Relaxed surfaces of Ba5As3O12F (P63/m)

Miller indices refer to the conventional cell with roughly a = 10.4 Å, c = 7.9 Å. A slab's termination, or an adsorbate's site, needn't be the most stable one. Unless it was free, the lattice is the bulk crystal's, which may come from another functional.

A (0001) slab (12 As, 20 Ba, 4 F and 48 O atoms), relaxed in r2SCAN+rVV10:
84
Lattice="10.3816 0 0 -5.1908 8.9907 0 0 0 31.4987" pbc="T T F"
Ba 5.191 2.997 8.092
O 3.179 1.057 8.529
O 7.876 2.225 8.529
O 4.517 5.709 8.529
O -0.896 4.143 9.849
O 2.051 6.144 9.849
O -1.155 7.695 9.849
F 0 0 9.929
As 3.936 0.379 9.883
O 5.482 1.103 9.936
As 8.085 3.219 9.883
O 3.405 3.692 9.936
O 6.686 4.196 9.936
As 3.551 5.392 9.883
Ba 1.146 2.311 9.97
Ba -3.762 6.843 9.97
Ba 2.616 8.828 9.97
O 3.093 0.886 11.272
O 8.068 2.236 11.272
O 4.411 5.869 11.272
Ba 0 5.994 11.575
Ba 5.191 2.997 11.928
O 0.889 2.967 12.47
O -3.066 6.737 12.47
O 2.177 8.278 12.47
O -1.464 4.811 13.617
O 1.757 5.318 13.617
O -0.293 7.853 13.617
Ba 2.571 0.178 13.806
Ba 8.942 2.138 13.806
As 1.732 3.634 13.779
As -2.91 5.674 13.779
Ba 4.059 6.675 13.806
As 1.178 8.674 13.779
F 0 0 13.944
O 6.12 1.354 13.851
O 3.303 3.014 13.851
O 6.149 4.623 13.851
O 0.861 3.238 15.179
O -2.817 6.626 15.179
O 1.956 8.117 15.179
Ba 0 5.994 15.659
Ba 5.191 2.997 15.839
O 3.235 0.874 16.32
O 8.007 2.365 16.32
O 4.33 5.752 16.32
F 0 0 17.555
O -0.958 4.367 17.648
O 1.888 5.977 17.648
O -0.929 7.637 17.648
As 4.013 0.317 17.719
Ba 1.132 2.315 17.693
As 8.1 3.317 17.719
As 3.459 5.357 17.719
Ba -3.751 6.853 17.693
Ba 2.62 8.813 17.693
O 5.484 1.137 17.882
O 3.434 3.673 17.882
O 6.655 4.18 17.882
O 3.014 0.713 19.029
O 8.257 2.253 19.029
O 4.302 6.024 19.029
Ba 0 5.994 19.571
Ba 5.191 2.997 19.924
O 0.779 3.122 20.227
O -2.877 6.755 20.227
O 2.097 8.105 20.227
Ba 2.575 0.163 21.528
Ba 8.953 2.148 21.528
Ba 4.045 6.679 21.528
F 0 0 21.57
O 6.346 1.296 21.65
O 3.14 2.847 21.65
As 1.64 3.599 21.615
O -1.495 4.795 21.563
O 6.086 4.848 21.65
O 1.786 5.299 21.563
As -2.894 5.771 21.615
O -0.291 7.888 21.563
As 1.254 8.612 21.615
O 0.674 3.282 22.97
O -2.685 6.766 22.97
O 2.012 7.933 22.97
Ba 0 5.994 23.407

A (10-11) slab (12 As, 20 Ba, 4 F and 48 O atoms), relaxed in r2SCAN+rVV10:
84
Lattice="10.3816 0 0 5.1908 11.9301 0 0 0 28.5394" pbc="T T F"
O 4.375 2.307 7.999
Ba 6.094 4.23 8.75
O 1.714 2.638 9.145
O 10.577 9.003 9.117
As 3.365 2.51 9.333
F 5.699 6.772 9.296
Ba 10.756 11.626 9.251
O 12.179 6.597 9.367
Ba 7.934 8.092 9.898
O 6.687 2.079 10.039
As 11.355 7.864 10.108
O 9.489 2.104 10.223
O 3.987 3.857 10.213
O 3.607 1.135 10.33
O 7.903 5.264 10.297
O 13.217 11.672 10.298
Ba 10.616 4.452 10.386
As 8.08 1.376 10.736
O 10.043 7.117 10.923
Ba 1.149 0.619 11.246
Ba 3.871 6.437 11.196
O 12.388 8.511 11.282
O 8.021 10.241 11.345
As 7.508 5.475 11.942
O 10.574 11.329 11.86
O 6.039 4.733 12.318
O 7.35 7.141 12.255
O 7.892 1.452 12.425
Ba 5.123 2.163 12.353
O 12.185 5.335 12.461
As 9.11 10.805 12.525
O 11.293 2.759 12.745
F 5.137 10.793 12.726
O 8.804 4.862 12.829
Ba 12.953 10.569 12.824
O 3.181 0.2 13.284
As 1.764 4.007 13.512
Ba 10.295 7.006 13.517
O 4.309 7.486 13.648
O 9.397 9.559 13.634
O 3.317 3.486 13.907
Ba 6.581 9.115 14.067
Ba 8.992 2.815 14.472
O 12.255 8.444 14.633
O 6.176 2.371 14.905
O 11.264 4.444 14.891
Ba 5.277 4.924 15.022
As 13.808 7.923 15.027
O 12.392 11.73 15.255
Ba 2.619 1.361 15.716
O 6.768 7.068 15.711
F 10.436 1.137 15.813
O 4.28 9.171 15.794
As 6.463 1.125 16.014
O 3.388 6.595 16.078
O 7.68 10.478 16.114
O 9.533 7.198 16.221
Ba 10.45 9.768 16.186
O 8.222 4.789 16.284
As 8.064 6.455 16.598
O 4.998 0.601 16.679
O 7.551 1.689 17.195
O 3.184 3.419 17.258
Ba 11.702 5.493 17.344
Ba 14.424 11.311 17.293
O 5.53 4.813 17.616
As 7.492 10.554 17.804
O 2.355 0.258 18.242
O 7.67 6.666 18.243
Ba 4.957 7.478 18.154
O 11.965 10.795 18.209
O 11.586 8.073 18.326
O 6.084 9.826 18.317
As 4.217 4.066 18.432
O 8.885 9.851 18.501
Ba 7.639 3.838 18.642
F 9.873 5.158 19.243
O 3.394 5.333 19.172
As 12.207 9.42 19.206
Ba 4.817 0.304 19.288
O 4.995 2.927 19.422
O 13.858 9.292 19.394
Ba 9.478 7.701 19.79
O 11.198 9.623 20.541

A (10-12) slab (18 As, 30 Ba, 6 F and 72 O atoms), relaxed in r2SCAN+rVV10 with the first 54 atoms held:
126
Lattice="10.3816 0 0 0 19.617 0 0 0 28.4456" pbc="T T F"
O 0.302 8.48 11.98
O 2.262 14.601 12.097
As 9.193 7.741 12.302
O 0.871 1.051 12.433
O 4.32 4.056 12.418
F 5.191 7.457 12.426
F 0 17.266 12.426
Ba 2.562 17.419 12.359
Ba 2.629 7.304 12.493
As 6.379 16.982 12.549
O 2.929 10.123 12.755
O 4.889 16.244 12.872
Ba 5.191 1.177 13.018
O 9.423 6.205 12.972
Ba 0 10.991 13.032
Ba 6.617 5.5 13.279
Ba 9.245 15.156 13.346
O 8.324 8.74 13.358
O 6.062 11.334 13.522
O 1.891 4.725 13.618
As 2.269 14.231 13.75
O 8.12 0.789 13.843
As 3.458 4.139 13.873
O 6.971 13.896 13.895
O 7.248 17.076 14
O 3.712 13.417 14.104
O 0.932 13.28 14.164
O 6.669 3.065 14.341
O 9.45 3.202 14.282
O 3.133 19.023 14.446
O 3.41 2.586 14.55
As 6.924 12.344 14.572
O 2.262 15.693 14.603
As 8.112 2.252 14.696
O 8.49 11.758 14.828
O 4.32 5.149 14.924
Ba 1.136 1.327 15.099
O 2.058 7.742 15.088
Ba 3.765 10.982 15.166
Ba 0 5.491 15.414
Ba 5.191 15.306 15.428
O 0.959 10.278 15.473
O 5.493 0.239 15.574
O 7.453 6.359 15.691
As 4.002 19.117 15.896
F 5.191 9.025 16.02
Ba 7.753 9.178 15.953
O 6.062 12.426 16.027
O 9.511 15.432 16.012
F 0 18.833 16.02
As 1.188 8.741 16.143
Ba 7.82 18.68 16.087
O 8.12 1.882 16.349
O 10.08 8.002 16.466
O 1.923 4.489 7.956
Ba 10.335 2.253 8.389
O 0.36 6.918 8.356
O 7.577 3.268 8.536
Ba 7.882 5.929 8.94
O 9.626 12.28 8.889
As 1.035 5.497 8.967
F 5.453 5.871 9.19
O 10.037 4.553 9.372
Ba 0.304 9.252 9.448
Ba 3.995 3.955 9.786
Ba 1.15 13.64 9.94
O 0.687 19.606 9.908
As 7.438 2.883 10.18
O 7.039 12.518 10.169
O 1.814 2.424 10.26
O 2.881 9.075 10.252
As 8.661 12.183 10.277
O 1.872 5.714 10.433
O 8.815 1.923 10.525
O 5.996 2.14 10.581
O 1.53 11.36 10.746
O 4.306 11.472 10.744
O 8.316 7.651 10.849
O 8.792 10.583 10.862
As 1.696 0.87 10.957
O 7.634 4.316 11.09
As 2.98 10.517 11.114
O 3.181 0.15 11.241
O 9.483 13.186 11.425
Ba 6.353 9.65 11.528
O 7.248 15.93 11.551
Ba 8.89 19.211 11.658
Ba 5.401 13.711 11.759
Ba 0.017 3.851 11.873
O 6.215 18.529 11.914
O 4.166 17.57 16.531
Ba 10.364 12.631 16.573
Ba 4.981 2.772 16.687
Ba 1.492 16.888 16.788
O 3.134 0.553 16.895
Ba 4.028 6.832 16.918
O 0.899 3.297 17.021
O 7.201 16.333 17.205
As 7.402 5.965 17.332
O 2.748 12.166 17.355
As 8.686 15.612 17.489
O 1.59 5.899 17.583
O 2.066 8.832 17.596
O 6.075 5.01 17.701
O 8.852 5.122 17.7
O 4.386 14.342 17.864
O 1.567 14.559 17.921
O 8.51 10.769 18.012
As 1.72 4.3 18.169
O 7.501 7.407 18.194
O 8.567 14.058 18.186
O 3.343 3.965 18.276
As 2.944 13.599 18.266
Ba 9.232 2.842 18.505
O 9.694 16.494 18.537
Ba 6.387 12.527 18.659
Ba 10.078 7.23 18.997
O 0.345 11.929 19.074
F 4.928 10.611 19.255
Ba 2.5 10.553 19.505
As 9.346 10.986 19.478
O 0.755 4.203 19.557
O 2.805 13.214 19.91
O 10.022 9.564 20.09
Ba 0.046 14.229 20.056
O 8.459 11.993 20.49

A (10-10) slab (12 As, 20 Ba, 4 F and 48 O atoms), relaxed in r2SCAN+rVV10 with the first 46 atoms held:
84
Lattice="7.8418 0 0 0 10.3816 0 0 0 33.6143" pbc="T T F"
O 4.515 2.262 12.277
O 7.248 2.262 12.277
Ba 5.881 9.245 12.286
Ba 1.96 1.426 12.453
O 1.96 4.232 13.221
O 5.881 4.889 13.473
O 4.515 7.248 13.785
O 7.248 7.248 13.785
As 5.881 6.379 14.279
Ba 1.96 7.82 14.421
F 1.96 0 14.588
F 5.881 0 14.588
Ba 5.881 2.562 14.756
As 1.96 4.002 14.898
O 0.594 3.133 15.391
O 3.327 3.133 15.391
O 1.96 5.493 15.704
O 5.881 6.15 15.955
Ba 5.881 8.956 16.724
Ba 1.96 1.136 16.891
O 0.594 8.12 16.9
O 3.327 8.12 16.9
O 5.881 3.3 17.57
Ba 3.928 5.191 17.585
Ba 7.834 5.191 17.585
O 4.515 0.871 17.703
O 7.248 0.871 17.703
As 1.96 8.112 17.9
As 5.881 1.733 18.209
O 1.96 3.41 18.265
O 1.96 6.669 18.788
O 1.96 9.45 18.937
O 5.881 6.123 19.231
O 5.881 8.903 19.38
O 5.881 1.78 19.903
As 1.96 3.458 19.958
As 5.881 7.46 20.268
O 0.594 4.32 20.464
O 3.327 4.32 20.464
Ba 0.008 0 20.582
Ba 3.913 0 20.582
O 1.96 1.891 20.598
Ba 5.881 4.055 21.277
O 4.515 7.453 21.267
O 7.248 7.453 21.267
Ba 1.96 6.617 21.444
O 0.558 2.621 7.938
O 3.363 2.621 7.938
Ba 1.96 6.198 8.203
O 4.431 6.418 8.72
O 7.331 6.418 8.72
Ba 3.978 0.176 8.774
Ba 7.785 0.176 8.774
As 1.96 2.778 8.832
O 5.881 8.763 8.794
O 1.96 8.762 9.056
As 5.881 7.112 9.223
O 1.96 4.182 9.822
O 1.96 1.416 9.898
O 5.881 0.921 10.318
O 5.881 3.746 10.408
As 1.96 8.65 10.772
O 5.881 6.981 10.93
O 1.96 7.015 11.189
As 5.881 2.324 11.282
O 0.596 9.462 11.353
O 3.325 9.462 11.353
Ba 3.946 5.166 11.517
Ba 7.817 5.166 11.517
O 1.96 9.894 22.264
O 5.881 10.232 22.445
O 4.576 2.267 23.03
O 7.187 2.267 23.03
Ba 1.96 2.28 23.281
As 5.881 1.228 23.392
F 1.96 4.767 23.393
F 5.881 5.251 23.701
Ba 5.881 7.913 23.698
As 1.96 9.266 23.9
O 0.568 8.32 24.013
O 3.353 8.32 24.013
O 1.96 0.263 24.865
O 5.881 1.04 25.06
Ba 5.881 3.519 25.294

A (0001) slab (18 As, 30 Ba, 6 F and 72 O atoms), relaxed in r2SCAN+rVV10 with the first 50 atoms held:
126
Lattice="10.3816 0 0 -5.1908 8.9907 0 0 0 39.3405" pbc="T T F"
O 0.871 3.115 15.156
O -2.929 6.679 15.156
O 2.058 8.188 15.156
Ba 5.191 2.997 15.742
Ba 0 5.994 15.757
O 3.133 0.803 16.343
O 8.12 2.312 16.343
O 4.32 5.876 16.343
F 0 0 17.71
As 4.002 0.309 17.71
O 5.493 1.115 17.71
Ba 1.136 2.302 17.71
As 8.112 3.311 17.71
O 3.41 3.676 17.71
O 6.669 4.199 17.71
O -0.932 4.348 17.71
As 3.458 5.37 17.71
O 1.891 6.009 17.71
Ba -3.765 6.856 17.71
O -0.959 7.624 17.71
Ba 2.629 8.824 17.71
O 3.133 0.803 19.077
O 8.12 2.312 19.077
O 4.32 5.876 19.077
Ba 5.191 2.997 19.678
Ba 0 5.994 19.663
O 0.871 3.115 20.264
O -2.929 6.679 20.264
O 2.058 8.188 20.264
F 0 0 21.631
Ba 2.562 0.167 21.631
O 6.15 1.367 21.631
Ba 8.956 2.135 21.631
O 3.3 2.981 21.631
As 1.733 3.621 21.631
O 6.123 4.642 21.631
O -1.478 4.792 21.631
O 1.78 5.315 21.631
As -2.922 5.679 21.631
Ba 4.055 6.688 21.631
O -0.302 7.875 21.631
As 1.188 8.681 21.631
O 0.871 3.115 22.998
O -2.929 6.679 22.998
O 2.058 8.188 22.998
Ba 5.191 2.997 23.584
Ba 0 5.994 23.599
O 3.133 0.803 24.185
O 8.12 2.312 24.185
O 4.32 5.876 24.185
Ba 5.191 2.997 8.066
O 3.161 1.036 8.522
O 7.904 2.219 8.522
O 4.508 5.735 8.522
As 3.939 0.377 9.873
O 5.482 1.108 9.894
As 8.086 3.223 9.873
O 3.409 3.689 9.894
O -0.9 4.154 9.864
O 6.681 4.194 9.894
As 3.548 5.391 9.873
O 2.043 6.134 9.864
O -1.143 7.693 9.864
F 0 0 9.955
Ba 1.144 2.318 9.963
Ba -3.756 6.841 9.963
Ba 2.611 8.823 9.963
O 3.114 0.9 11.268
O 8.045 2.247 11.268
O 4.413 5.844 11.268
Ba 0 5.994 11.63
Ba 5.191 2.997 11.886
O 0.874 3.07 12.433
O -2.969 6.698 12.433
O 2.095 8.213 12.433
O -1.455 4.816 13.738
O 1.747 5.323 13.738
O -0.292 7.842 13.738
F 0 0 13.803
Ba 2.568 0.172 13.796
O 6.121 1.35 13.809
Ba 8.948 2.138 13.796
O 3.299 3.015 13.809
As 1.724 3.632 13.787
O 6.152 4.627 13.809
As -2.907 5.682 13.787
Ba 4.056 6.68 13.796
As 1.183 8.668 13.787
F 0 0 25.538
Ba 1.135 2.311 25.544
O -0.961 4.364 25.532
O 1.892 5.976 25.532
Ba -3.757 6.853 25.544
O -0.931 7.641 25.532
Ba 2.622 8.818 25.544
As 4.008 0.323 25.553
O 5.483 1.148 25.602
As 8.098 3.309 25.553
O 3.444 3.668 25.602
O 6.646 4.174 25.602
As 3.467 5.358 25.553
O 3.096 0.778 26.907
O 8.16 2.292 26.907
O 4.317 5.92 26.907
Ba 0 5.994 27.454
Ba 5.191 2.997 27.71
O 0.777 3.147 28.073
O -2.854 6.744 28.073
O 2.077 8.091 28.073
F 0 0 29.386
Ba 2.579 0.168 29.378
Ba 8.946 2.15 29.378
O -1.49 4.797 29.446
O 1.782 5.302 29.446
Ba 4.047 6.673 29.378
O -0.291 7.883 29.446
O 6.334 1.298 29.477
O 3.148 2.857 29.477
As 1.643 3.599 29.468
O 6.091 4.836 29.477
As -2.895 5.768 29.468
As 1.252 8.614 29.468
O 0.683 3.255 30.819
O -2.713 6.772 30.819
O 2.03 7.954 30.819
Ba 0 5.994 31.275
